Relaxed structures: Mo(110) on K-ended KMgF3(001) (cubic perovskite structure)

The metal film is strained to fit the substrate, and the learned potential PET-MAD placed it. DFT then relaxed the substrate's upper half and the film's two nearest planes, with the rest of the film rigid.

The substrate's slab alone (36 F, 12 K and 12 Mg atoms), relaxed in r2SCAN+rVV10:
60
Lattice="7.9243 0 0 0 7.9243 0 0 0 31.7081" pbc="T T F"
F 1.981 0 5.5
F 5.943 0 5.5
F 0 1.981 5.5
F 3.962 1.981 5.5
F 1.981 3.962 5.5
F 5.943 3.962 5.5
F 0 5.943 5.5
F 3.962 5.943 5.5
Mg 1.981 1.981 5.614
Mg 5.943 1.981 5.614
Mg 1.981 5.943 5.614
Mg 5.943 5.943 5.614
K 0 0 7.501
K 3.962 0 7.501
F 1.981 1.981 7.549
F 5.943 1.981 7.549
K 0 3.962 7.501
K 3.962 3.962 7.501
F 1.981 5.943 7.549
F 5.943 5.943 7.549
F 1.981 0 9.528
F 5.943 0 9.528
F 0 1.981 9.528
Mg 1.981 1.981 9.528
F 3.962 1.981 9.528
Mg 5.943 1.981 9.528
F 1.981 3.962 9.528
F 5.943 3.962 9.528
F 0 5.943 9.528
Mg 1.981 5.943 9.528
F 3.962 5.943 9.528
Mg 5.943 5.943 9.528
K 0 0 11.509
K 3.962 0 11.509
F 1.981 1.981 11.509
F 5.943 1.981 11.509
K 0 3.962 11.509
K 3.962 3.962 11.509
F 1.981 5.943 11.509
F 5.943 5.943 11.509
F 1.981 0 13.48
F 5.943 0 13.48
F 0 1.981 13.48
Mg 1.981 1.981 13.509
F 3.962 1.981 13.48
Mg 5.943 1.981 13.509
F 1.981 3.962 13.48
F 5.943 3.962 13.48
F 0 5.943 13.48
Mg 1.981 5.943 13.509
F 3.962 5.943 13.48
Mg 5.943 5.943 13.509
K 0.001 0 15.407
K 3.963 0 15.407
K 0.001 3.962 15.407
K 3.963 3.962 15.407
F 1.981 1.981 15.475
F 5.943 1.981 15.475
F 1.981 5.943 15.475
F 5.943 5.943 15.475

The strained film alone (36 Mo atoms), relaxed in r2SCAN+rVV10:
36
Lattice="7.9243 0 0 0 7.9243 0 0 0 31.7081" pbc="T T F"
Mo 3.728 0.378 17.718
Mo 6.37 1.259 17.718
Mo 1.087 2.139 17.718
Mo 3.728 3.02 17.718
Mo 6.37 3.9 17.718
Mo 1.087 4.781 17.718
Mo 3.728 5.661 17.718
Mo 6.37 6.542 17.718
Mo 1.087 7.422 17.718
Mo 7.69 0.38 19.861
Mo 2.407 1.26 19.861
Mo 5.048 2.141 19.861
Mo 7.69 3.021 19.861
Mo 2.407 3.902 19.861
Mo 5.048 4.782 19.861
Mo 7.69 5.663 19.861
Mo 2.407 6.543 19.861
Mo 5.048 7.424 19.861
Mo 3.727 0.377 22.11
Mo 6.368 1.257 22.11
Mo 1.085 2.138 22.11
Mo 3.727 3.018 22.11
Mo 6.368 3.899 22.11
Mo 1.085 4.779 22.11
Mo 3.727 5.66 22.11
Mo 6.368 6.54 22.11
Mo 1.085 7.421 22.11
Mo 7.689 0.377 24.332
Mo 2.406 1.257 24.332
Mo 5.048 2.138 24.332
Mo 7.689 3.018 24.332
Mo 2.406 3.899 24.332
Mo 5.048 4.779 24.332
Mo 7.689 5.66 24.332
Mo 2.406 6.54 24.332
Mo 5.048 7.421 24.332
